Relaxed structures from a DFT study of these cases:
- an O vacancy with added 2 F near the interface of amorphous Al2O3 on amorphous In3GaZn2O8
- an O vacancy near the interface of amorphous Al2O3 on amorphous In3GaZn2O8

They can include metastable forms and reference structures, such as a clean host or a free molecule. Learned potentials proposed many of the starting structures, and made any amorphous part.

A periodic cell (Al52F2Ga10In30O157Zn20), relaxed in r2SCAN:
271
Lattice="11 0 0 0 11 0 0 0 26.1985" pbc="T T T"
O 7.536 9.463 0.229
O 0.322 10.062 0.199
In 8.231 3.509 0.418
In 2.553 3.747 0.614
O 5.531 7.173 0.613
Zn 3.579 0.318 0.74
Zn 6.916 0.209 0.802
O 9.232 5.172 1.032
Ga 5.729 5.284 1.022
O 5.964 3.186 1.124
In 3.455 7.452 1.087
O 1.301 7.724 1.141
In 9.375 9.07 1.088
O 3.849 5.22 1.393
In 0.096 6.016 1.412
Zn 0.035 2.48 1.609
O 3.263 9.662 1.712
O 9.179 2.263 1.764
O 3.27 2.025 1.869
Zn 1.335 9.7 1.939
O 1.05 4.014 2.267
O 5.803 0.056 2.413
O 0.851 0.837 2.508
O 9.393 7.489 2.463
O 8.832 10.509 2.554
In 5.304 2.081 2.721
O 6.529 5.622 2.717
Zn 8.473 5.661 2.759
O 3.914 7.263 3.155
Ga 10.335 0.117 3.416
Ga 2.32 1.56 3.441
Zn 4.092 5.181 3.39
In 4.303 9.46 3.534
Zn 8.869 2.702 3.621
O 0.573 6.53 3.596
O 0.261 9.475 3.606
O 7.133 1.917 3.854
O 4.604 3.461 4.139
O 9.429 4.48 4.083
Ga 10.199 7.747 4.133
O 6.162 8.881 4.189
In 7.269 10.677 4.16
O 3.472 0.348 4.255
In 0.618 4.472 4.321
Zn 2.302 7.154 4.294
In 6.423 6.837 4.545
O 10.027 1.412 4.633
O 2.663 5.321 4.841
O 1.749 2.605 4.858
O 8.537 7.067 5.104
O 2.955 8.747 5.234
Zn 1.202 9.55 5.379
In 6.235 2.779 5.517
O 6.846 4.816 5.487
O 8.791 10.071 5.605
O 6.26 0.45 5.923
O 10.885 8.141 5.854
Zn 4.265 0.432 6.016
In 3.181 3.856 6.112
In 8.939 5.097 6.17
O 0.093 4.923 6.285
O 5.194 6.821 6.261
Zn 1.151 1.744 6.535
F 8.082 2.528 6.549
In 9.5 0.751 6.579
O 4.486 2.329 6.589
In 8.912 8.384 6.897
O 0.842 10.761 6.86
Zn 0.49 6.621 7.039
In 3.959 8.205 7.105
Zn 5.992 5.345 7.244
O 10.524 2.307 7.41
O 4.312 10.253 7.571
O 2.154 2.943 7.736
O 9.644 6.614 7.792
O 1.83 7.827 7.838
O 7.149 8.74 7.944
O 7.705 4.721 7.97
In 6.469 10.79 7.976
O 4.46 4.64 8.208
Ga 0.924 9.502 8.234
O 8.429 0.574 8.391
In 4.033 2.49 8.691
O 10.167 9.228 8.834
O 6.022 1.73 8.888
In 7.905 2.759 8.866
In 0.408 3.014 9.137
O 4.38 7.996 9.22
Zn 8.916 5.575 9.27
O 3.19 0.962 9.794
O 9.544 3.814 9.845
Zn 2.272 7.51 9.816
O 1.827 9.578 9.847
In 3.991 10.073 9.825
In 6.558 8.117 9.851
In 9.275 0.046 10.241
O 10.936 1.227 10.206
In 4.738 5.108 10.232
O 6.109 10.152 10.166
F 6.769 3.986 10.328
Ga 10.131 8.045 10.319
O 1.766 3.831 10.441
O 8.489 7.152 10.401
O 0.501 6.899 10.616
Zn 1.547 0.372 10.656
O 4.427 3.135 10.757
O 8.025 1.612 10.932
Zn 6.032 1.896 10.944
O 3.163 6.336 11.099
O 5.998 6.482 11.126
O 9.846 9.471 11.548
Ga 2.842 2.836 11.641
In 9.177 2.997 11.932
In 1.341 5.378 11.917
O 3.753 9.551 11.988
Zn 7.848 6.4 12.157
O 2.073 1.305 12.297
In 4.496 7.507 12.288
O 10.851 3.946 12.536
O 5.407 1.231 12.648
Zn 5.616 10.358 12.644
O 6.275 8.557 12.673
O 8.052 4.606 12.782
O 2.859 4.173 12.893
O 10.011 1.363 13.304
Ga 9.928 8.939 13.325
O 8.7 7.552 13.537
Ga 0.822 1.433 13.615
In 2.486 9.463 13.639
O 0.637 8.379 13.755
O 3.417 7.533 14.002
O 0.837 5.682 14.064
Ga 5.918 1.977 14.214
O 5.654 3.839 14.246
Al 10.962 4.199 14.263
Al 7.449 4.191 14.362
Zn 3.836 4.447 14.421
O 7.718 2.41 14.501
In 7.138 8.546 14.585
O 1.344 10.945 14.562
O 6.361 10.494 14.656
O 0.96 2.848 14.778
O 9.405 9.909 14.841
Al 0.741 7.111 14.993
In 9.169 1.063 15.235
O 9.529 4.418 15.316
O 7.291 5.653 15.435
O 3.087 9.39 15.719
Al 3.652 7.643 15.848
O 5.259 1.566 15.948
O 4.054 5.778 15.91
O 10.21 7.263 15.914
O 5.631 7.685 15.934
Al 8.963 5.995 16.052
O 1.937 6.903 16.234
Al 6.157 0.058 16.295
O 3.031 3.533 16.287
Al 9.76 8.97 16.342
Al 1.839 10.525 16.258
Al 5.756 5.867 16.431
Al 1.253 2.633 16.552
O 8.078 8.444 16.638
O 10.416 2.04 16.73
Al 2.387 5.204 16.701
O 7.842 0.38 16.8
O 2.105 1.134 16.869
O 0.297 9.735 16.927
Al 4.548 2.865 16.965
O 0.681 4.341 17.024
O 5.719 4.191 17.249
Al 9.774 3.635 17.273
O 5.498 9.85 17.394
Al 6.529 8.283 17.498
O 8.883 5.222 17.652
O 8.035 2.91 17.766
O 3.862 7.759 17.865
O 6.587 6.433 17.988
Al 7.252 4.46 18.133
O 2.592 10.26 18.224
Al 7.91 1.262 18.329
Al 4.086 9.412 18.344
O 4.2 2.042 18.461
O 2.553 5.319 18.454
Al 2.543 1.137 18.708
Al 0.832 9.642 18.664
O 1.435 2.592 18.751
Al 2.696 6.983 18.943
O 10.204 3.526 19.12
Al 1.085 4.396 19.053
O 6.462 0.646 19.159
O 1.315 8.026 19.159
O 10.132 9.125 19.248
O 6.811 8.581 19.253
O 9.309 0.917 19.358
O 0.038 5.794 19.434
O 0.777 0.238 19.526
Al 10.868 1.884 19.476
Al 7.19 6.848 19.704
O 7.462 4.759 19.882
Al 9.418 5.068 19.883
Al 10.64 7.471 19.897
Al 5.06 1.581 19.971
O 8.902 6.843 20.028
O 4.513 9.396 20.138
Al 9.449 10.383 20.246
Al 6.358 10.038 20.282
O 3.323 0.918 20.408
O 3.407 6.818 20.547
O 1.813 4.333 20.879
O 5.908 6.434 20.88
O 5.887 2.868 20.97
O 7.947 10.249 21.067
O 0.415 1.933 21.23
Al 6.114 4.672 21.308
Al 4.798 7.805 21.297
Al 0.927 0.223 21.428
O 5.544 0.401 21.38
O 2.048 9.85 21.532
Al 3.763 10.514 21.474
O 9.803 4.667 21.588
Al 2.912 5.521 21.625
O 0.114 7.469 21.613
O 10.389 10.429 21.715
O 6.135 8.825 21.977
Al 1.336 3.12 22.063
O 4.332 4.604 22.196
Al 6.487 1.708 22.295
Al 1.665 8.178 22.377
Al 0.068 5.78 22.487
O 3.587 8.294 22.582
O 8.148 2.306 22.679
Al 7.528 9.603 22.653
O 7.152 4.869 22.821
O 1.845 6.321 22.784
Al 8.796 4.115 22.947
O 2.725 2.436 22.991
O 0.587 4.058 23.309
O 3.944 10.936 23.285
O 0.973 0.44 23.412
Al 10.425 10.028 23.414
Al 4.111 3.417 23.493
O 8.95 8.924 23.466
O 6.995 0.103 23.564
O 5.559 2.404 23.678
O 9.779 5.903 23.743
Al 2.606 0.878 23.86
O 0.705 8.822 23.853
O 4.96 6.438 24.092
Al 6.513 5.766 24.224
Al 4.092 7.906 24.207
Al 8.516 1.525 24.256
Al 5.375 10.804 24.334
Al 9.204 7.394 24.401
O 9.8 0.337 24.564
O 9.299 3.375 24.595
O 7.508 7.125 24.826
O 5.33 9.104 24.814
Al 0.031 3.857 24.945
O 3.979 3.395 25.278
O 2.763 8.041 25.338
Al 0.491 0.612 25.364
O 2.309 0.626 25.538
Al 5.656 2.583 25.573
O 6.571 4.616 25.572
Al 0.969 8.408 25.612
O 7.436 1.782 25.658
O 5.157 0.763 25.819
O 10.213 7.758 25.799
Al 6.498 8.213 25.811
O 0.417 2.341 25.851
O 0.989 4.954 25.947

A periodic cell (Al52F2Ga10In30O157Zn20), relaxed in r2SCAN:
271
Lattice="11 0 0 0 11 0 0 0 26.1985" pbc="T T T"
O 7.549 9.48 0.22
O 0.333 10.086 0.199
In 8.237 3.517 0.411
In 2.566 3.758 0.604
O 5.559 7.18 0.628
Zn 6.915 0.217 0.795
Zn 3.584 0.337 0.752
O 9.258 5.182 0.986
Ga 5.743 5.291 1.03
O 5.987 3.198 1.11
In 3.477 7.478 1.091
O 1.32 7.756 1.138
In 9.394 9.114 1.07
O 3.864 5.235 1.38
In 0.113 6.051 1.385
Zn 0.019 2.495 1.605
O 3.276 9.681 1.728
O 9.162 2.284 1.786
O 3.28 2.034 1.882
Zn 1.347 9.727 1.946
O 1.069 4.024 2.229
O 5.813 0.087 2.411
O 9.455 7.508 2.414
O 0.833 0.862 2.514
O 8.836 10.515 2.572
In 5.343 2.097 2.71
O 6.562 5.609 2.744
Zn 8.495 5.727 2.689
O 3.912 7.272 3.156
Ga 10.329 0.143 3.432
Ga 2.316 1.58 3.448
Zn 4.092 5.192 3.38
Zn 8.853 2.698 3.648
O 0.597 6.552 3.591
O 0.266 9.496 3.62
In 4.295 9.469 3.573
O 7.122 1.927 3.954
O 9.488 4.496 4.003
O 6.189 8.841 4.043
O 4.682 3.504 4.065
Ga 10.232 7.797 4.103
In 7.237 10.668 4.168
O 3.36 0.303 4.287
In 0.701 4.481 4.267
Zn 2.324 7.145 4.321
In 6.418 6.848 4.553
O 10.001 1.413 4.672
O 2.719 5.307 4.825
O 1.743 2.623 4.868
O 8.549 7.133 5.012
O 2.973 8.724 5.273
Zn 1.225 9.541 5.383
In 6.149 2.924 5.507
O 8.735 10.07 5.642
O 6.938 4.886 5.723
O 6.066 0.206 5.869
O 10.867 8.14 5.87
In 9.101 5.244 5.964
Zn 4.151 0.486 6.052
In 3.002 4.001 6.34
O 0.266 4.963 6.256
O 5.215 6.884 6.281
Zn 1.137 1.689 6.503
In 9.434 0.735 6.616
O 4.415 2.401 6.561
F 7.713 2.154 6.68
In 8.886 8.402 6.93
O 0.867 10.723 6.861
Zn 0.468 6.657 7.084
In 3.958 8.242 7.154
Zn 5.917 5.426 7.348
O 10.546 2.175 7.451
F 8.809 4.038 7.579
O 9.486 6.542 7.721
O 4.191 10.308 7.669
O 2.085 2.807 7.81
O 1.83 7.822 7.885
In 6.421 10.762 7.92
O 7.119 8.728 8.004
O 4.153 4.72 8.078
Ga 0.923 9.499 8.244
O 8.388 0.487 8.464
In 4.01 2.519 8.695
O 10.179 9.14 8.816
O 5.963 1.693 8.879
In 7.815 2.711 8.918
O 6.768 4.799 9.002
In 0.306 2.987 9.182
Zn 8.659 5.52 9.21
O 4.4 7.999 9.264
Zn 2.274 7.498 9.847
O 1.82 9.641 9.854
In 3.956 10.093 9.876
O 3.277 1.076 10.035
O 9.415 3.793 9.956
In 6.563 8.165 9.951
In 4.827 5.194 10.078
O 6.071 10.228 10.194
In 9.209 0.029 10.306
O 10.862 1.224 10.308
Ga 10.138 7.995 10.328
O 1.781 3.713 10.438
O 8.487 7.147 10.405
O 0.529 6.878 10.643
Zn 1.512 0.407 10.695
O 4.624 3.227 10.704
Zn 5.921 1.55 10.902
O 7.918 1.626 10.963
O 3.189 6.287 11.073
O 6.009 6.486 11.206
O 9.829 9.44 11.548
Ga 2.998 2.727 11.563
In 1.402 5.274 11.891
In 9.168 2.955 11.982
O 3.715 9.51 12.006
Zn 7.862 6.365 12.152
O 2.089 1.28 12.337
In 4.479 7.458 12.317
O 10.812 3.996 12.549
O 5.266 1.218 12.691
O 7.944 4.546 12.718
O 6.241 8.585 12.682
O 2.903 4.057 12.849
Zn 5.491 10.339 12.79
O 10.007 1.354 13.306
Ga 9.911 8.907 13.326
O 8.681 7.52 13.535
Ga 0.828 1.429 13.621
In 2.439 9.451 13.642
O 0.616 8.34 13.745
O 3.384 7.524 14.015
O 0.95 5.629 14.108
Ga 5.88 1.991 14.214
O 5.632 3.84 14.293
Al 7.43 4.182 14.348
Al 10.975 4.205 14.271
Zn 3.797 4.431 14.405
O 7.697 2.389 14.469
In 7.128 8.527 14.583
O 1.29 10.921 14.576
O 6.344 10.479 14.676
O 0.941 2.835 14.788
O 9.384 9.89 14.832
Al 0.754 7.082 14.989
In 9.156 1.055 15.234
O 9.503 4.427 15.265
O 7.272 5.651 15.418
O 3.078 9.394 15.714
O 4.031 5.77 15.899
O 10.209 7.245 15.889
Al 3.637 7.643 15.855
O 5.617 7.677 15.931
O 5.246 1.562 15.954
Al 8.946 5.992 16.029
Al 6.145 0.06 16.308
O 3.009 3.528 16.293
O 1.924 6.92 16.264
Al 9.757 8.949 16.33
Al 1.822 10.516 16.262
Al 5.737 5.854 16.419
Al 1.239 2.629 16.559
O 8.074 8.42 16.632
O 10.395 2.039 16.731
Al 2.368 5.205 16.691
O 7.835 0.377 16.801
O 2.086 1.125 16.871
O 0.282 9.721 16.932
Al 4.532 2.866 16.965
O 0.655 4.339 17.019
Al 9.763 3.633 17.284
O 5.703 4.189 17.254
O 5.492 9.842 17.397
Al 6.52 8.272 17.494
O 8.872 5.217 17.629
O 8.023 2.91 17.767
O 3.861 7.756 17.866
O 6.578 6.425 17.982
Al 7.241 4.464 18.128
O 2.584 10.253 18.225
Al 7.905 1.262 18.329
Al 4.08 9.409 18.347
O 2.541 5.314 18.446
O 4.187 2.037 18.461
Al 2.53 1.131 18.709
O 1.423 2.593 18.744
Al 0.823 9.636 18.669
Al 2.687 6.979 18.935
O 10.192 3.526 19.126
Al 1.078 4.397 19.055
O 6.455 0.644 19.155
O 1.31 8.022 19.165
O 6.808 8.576 19.247
O 10.129 9.125 19.262
O 9.303 0.918 19.36
O 0.03 5.791 19.437
O 0.773 0.24 19.525
Al 10.861 1.885 19.479
Al 7.187 6.845 19.698
O 7.462 4.759 19.878
Al 9.412 5.067 19.892
Al 10.636 7.469 19.903
Al 5.052 1.579 19.969
O 8.898 6.841 20.027
O 4.511 9.395 20.137
Al 6.356 10.034 20.279
Al 9.448 10.387 20.251
O 3.313 0.915 20.411
O 3.406 6.817 20.538
O 1.816 4.333 20.875
O 5.906 6.432 20.875
O 5.884 2.866 20.966
O 7.944 10.251 21.066
O 0.418 1.938 21.229
Al 6.112 4.672 21.306
Al 4.798 7.804 21.29
Al 0.932 0.228 21.428
O 5.539 0.399 21.376
O 2.045 9.85 21.531
Al 3.762 10.511 21.477
O 9.801 4.67 21.595
Al 2.913 5.523 21.619
O 0.11 7.469 21.619
O 10.39 10.442 21.719
O 6.138 8.822 21.972
Al 1.341 3.122 22.063
O 4.335 4.61 22.192
Al 6.487 1.704 22.29
Al 1.667 8.181 22.375
Al 0.072 5.782 22.493
O 3.592 8.299 22.577
O 8.149 2.304 22.669
Al 7.53 9.602 22.651
O 7.154 4.872 22.817
O 1.851 6.325 22.779
Al 8.79 4.106 22.941
O 2.734 2.442 22.988
O 0.595 4.062 23.305
O 3.946 10.936 23.289
O 0.981 0.451 23.414
Al 10.43 10.035 23.416
Al 4.119 3.424 23.49
O 8.957 8.93 23.463
O 6.996 0.105 23.558
O 5.565 2.409 23.672
O 9.796 5.906 23.758
Al 2.614 0.888 23.863
O 0.717 8.835 23.851
O 4.968 6.446 24.092
Al 8.523 1.53 24.25
Al 6.523 5.777 24.222
Al 4.103 7.915 24.202
Al 5.379 10.807 24.335
Al 9.217 7.402 24.402
O 9.806 0.344 24.563
O 9.3 3.377 24.583
O 7.52 7.136 24.821
O 5.342 9.107 24.815
Al 0.028 3.883 24.941
O 3.992 3.402 25.274
O 2.78 8.059 25.337
Al 0.497 0.634 25.36
O 2.315 0.654 25.543
Al 5.666 2.588 25.565
O 6.585 4.633 25.57
Al 0.987 8.429 25.61
O 7.444 1.786 25.651
O 5.161 0.77 25.817
O 10.232 7.78 25.792
Al 6.513 8.22 25.814
O 0.407 2.362 25.85
O 1.007 4.975 25.93

A periodic cell (Al52F2Ga10In30O157Zn20, charge +1, net moment 1 μB), relaxed in r2SCAN:
271
Lattice="11 0 0 0 11 0 0 0 26.1985" pbc="T T T"
O 7.53 9.46 0.24
O 0.322 10.064 0.201
In 8.26 3.507 0.383
In 2.55 3.753 0.605
O 5.56 7.16 0.646
Zn 3.573 0.323 0.734
Zn 6.895 0.204 0.798
O 9.221 5.181 1.04
Ga 5.734 5.266 1.026
O 5.959 3.197 1.135
In 3.473 7.455 1.085
In 9.376 9.085 1.081
O 1.314 7.728 1.151
O 3.852 5.22 1.4
In 0.089 6.031 1.382
Zn 0.037 2.474 1.589
O 3.263 9.67 1.715
O 9.182 2.268 1.756
O 3.275 2.03 1.88
Zn 1.333 9.697 1.936
O 1.042 4.013 2.255
O 5.804 0.059 2.433
O 0.845 0.829 2.502
O 9.367 7.51 2.477
O 8.836 10.51 2.566
In 5.306 2.089 2.725
O 6.515 5.606 2.767
Zn 8.468 5.679 2.75
O 3.939 7.279 3.16
Ga 10.339 0.117 3.421
Ga 2.312 1.544 3.43
Zn 4.11 5.184 3.383
In 4.297 9.477 3.532
Zn 8.878 2.696 3.605
O 0.564 6.54 3.589
O 0.265 9.474 3.621
O 7.139 1.924 3.859
O 9.414 4.481 4.084
Ga 10.198 7.762 4.127
O 4.628 3.466 4.171
O 6.142 8.914 4.239
In 7.281 10.686 4.156
O 3.457 0.346 4.273
In 0.62 4.48 4.29
Zn 2.306 7.156 4.266
In 6.412 6.881 4.52
O 10.02 1.409 4.641
O 1.735 2.594 4.844
O 2.664 5.318 4.808
O 8.513 7.058 5.112
O 2.954 8.731 5.245
Zn 1.204 9.539 5.389
In 6.242 2.706 5.549
O 6.838 4.789 5.546
O 8.783 10.069 5.618
O 6.258 0.453 5.928
O 10.866 8.132 5.866
Zn 4.249 0.414 6.031
In 3.182 3.809 6.027
In 8.979 5.107 6.135
O 5.183 6.787 6.244
O 0.116 4.928 6.265
Zn 1.162 1.747 6.543
In 9.521 0.738 6.589
O 4.479 2.317 6.607
F 8.09 2.532 6.586
In 8.905 8.383 6.907
O 0.835 10.76 6.864
Zn 0.508 6.616 7.032
In 3.955 8.192 7.113
Zn 5.978 5.343 7.222
O 10.537 2.31 7.411
O 4.314 10.237 7.568
O 2.163 2.986 7.716
O 9.631 6.57 7.77
O 1.829 7.818 7.841
O 7.694 4.744 7.917
O 7.138 8.709 7.95
In 6.468 10.772 7.973
Ga 0.924 9.496 8.238
O 4.524 4.671 8.254
O 8.433 0.554 8.392
In 4.027 2.523 8.697
O 10.167 9.197 8.821
O 6.019 1.733 8.873
In 7.901 2.729 8.879
In 0.418 3.027 9.136
O 4.379 8.003 9.225
Zn 8.901 5.575 9.259
O 3.183 0.971 9.768
O 9.522 3.829 9.803
Zn 2.292 7.505 9.822
O 1.822 9.582 9.848
In 3.987 10.08 9.832
In 6.56 8.138 9.884
O 6.111 10.181 10.135
In 9.275 0.045 10.25
O 10.926 1.24 10.197
F 6.798 4.043 10.268
In 4.776 5.098 10.29
Ga 10.15 8.042 10.332
O 1.788 3.822 10.436
O 8.508 7.139 10.388
Zn 1.542 0.384 10.646
O 0.516 6.885 10.6
O 4.454 3.115 10.765
O 8.017 1.621 10.916
Zn 6.014 1.807 10.931
O 3.183 6.334 11.108
O 6.018 6.5 11.15
O 9.849 9.472 11.541
Ga 2.86 2.826 11.65
In 1.359 5.376 11.919
In 9.163 2.985 11.955
O 3.751 9.563 11.992
Zn 7.863 6.397 12.158
O 2.07 1.302 12.289
In 4.503 7.52 12.303
O 10.847 3.95 12.51
O 5.39 1.24 12.664
O 6.278 8.585 12.661
Zn 5.574 10.367 12.739
O 8.044 4.601 12.764
O 2.88 4.171 12.888
O 10.004 1.355 13.287
Ga 9.925 8.949 13.328
O 8.698 7.56 13.52
Ga 0.815 1.431 13.609
In 2.473 9.464 13.641
O 0.632 8.375 13.738
O 3.411 7.535 14.003
O 0.838 5.681 14.05
Ga 5.914 2.02 14.213
O 5.673 3.873 14.25
Al 10.949 4.205 14.244
Al 7.488 4.208 14.373
Zn 3.845 4.463 14.425
O 7.725 2.413 14.476
In 7.137 8.531 14.589
O 1.33 10.946 14.559
O 6.348 10.475 14.667
O 0.946 2.854 14.761
O 9.4 9.913 14.84
Al 0.737 7.11 14.982
In 9.161 1.063 15.233
O 9.495 4.433 15.266
O 7.289 5.683 15.427
O 3.08 9.396 15.712
O 5.257 1.579 15.936
O 4.05 5.785 15.913
O 10.207 7.269 15.9
Al 3.646 7.649 15.854
O 5.625 7.694 15.936
Al 8.961 6.004 16.049
O 1.929 6.906 16.226
Al 6.145 0.065 16.296
O 3.022 3.54 16.277
Al 9.758 8.973 16.345
Al 1.834 10.53 16.258
Al 5.755 5.874 16.429
Al 1.243 2.639 16.537
O 8.076 8.446 16.638
O 10.406 2.047 16.715
Al 2.377 5.208 16.697
O 7.832 0.387 16.796
O 2.096 1.141 16.861
O 0.293 9.738 16.925
Al 4.542 2.875 16.96
O 0.665 4.341 17.013
O 5.72 4.196 17.242
Al 9.77 3.63 17.294
O 5.493 9.857 17.399
Al 6.526 8.29 17.501
O 8.883 5.218 17.639
O 8.032 2.911 17.771
O 3.854 7.766 17.863
O 6.587 6.438 17.989
Al 7.249 4.464 18.134
O 2.588 10.266 18.217
Al 7.907 1.261 18.33
Al 4.082 9.418 18.349
O 2.543 5.321 18.448
O 4.196 2.045 18.452
Al 2.539 1.142 18.701
Al 0.828 9.641 18.662
O 1.427 2.593 18.751
Al 2.693 6.983 18.941
O 10.199 3.524 19.13
Al 1.086 4.394 19.061
O 6.46 0.649 19.164
O 1.313 8.026 19.16
O 10.128 9.123 19.246
O 6.81 8.586 19.256
O 9.307 0.914 19.357
O 0.036 5.788 19.446
O 0.775 0.235 19.53
Al 10.866 1.881 19.485
Al 7.191 6.853 19.704
O 7.463 4.762 19.883
Al 9.415 5.066 19.9
Al 10.64 7.47 19.899
Al 5.055 1.586 19.963
O 8.903 6.842 20.032
O 4.513 9.401 20.142
Al 9.448 10.38 20.246
Al 6.359 10.043 20.285
O 3.326 0.92 20.401
O 3.41 6.817 20.541
O 1.824 4.327 20.874
O 5.912 6.441 20.885
O 5.876 2.878 20.962
O 7.947 10.248 21.074
O 0.417 1.929 21.236
Al 6.112 4.681 21.308
Al 4.798 7.81 21.294
Al 0.926 0.217 21.428
O 5.545 0.408 21.387
O 2.055 9.853 21.542
Al 3.767 10.523 21.474
O 9.796 4.663 21.603
Al 2.915 5.522 21.621
O 0.117 7.468 21.616
O 10.391 10.421 21.716
O 6.13 8.831 21.988
Al 1.348 3.114 22.058
O 4.335 4.613 22.206
Al 6.471 1.727 22.28
Al 1.67 8.174 22.379
Al 0.071 5.776 22.495
O 3.589 8.28 22.587
O 8.138 2.286 22.678
Al 7.535 9.592 22.655
O 7.153 4.859 22.822
O 1.848 6.319 22.78
Al 8.784 4.076 22.941
O 2.733 2.426 22.989
O 0.604 4.055 23.301
O 3.949 10.928 23.292
O 0.969 0.433 23.421
Al 10.429 10.018 23.414
Al 4.111 3.418 23.495
O 8.956 8.913 23.471
O 7.015 0.092 23.59
O 5.56 2.402 23.68
O 9.815 5.906 23.77
Al 2.607 0.87 23.86
O 0.709 8.814 23.86
O 4.97 6.434 24.129
Al 8.464 1.45 24.242
Al 6.524 5.758 24.228
Al 4.098 7.902 24.209
Al 5.378 10.796 24.34
Al 9.218 7.389 24.411
O 9.793 0.32 24.566
O 9.298 3.379 24.588
O 7.521 7.114 24.835
O 5.332 9.097 24.828
Al 0.027 3.865 24.927
O 3.982 3.397 25.283
O 2.772 8.04 25.346
Al 0.485 0.615 25.352
O 2.305 0.631 25.54
Al 5.66 2.589 25.576
O 6.579 4.603 25.574
Al 0.979 8.41 25.615
O 7.43 1.777 25.666
O 5.158 0.762 25.826
O 0.416 2.347 25.84
O 10.223 7.751 25.821
Al 6.505 8.199 25.815
O 0.988 4.956 25.941
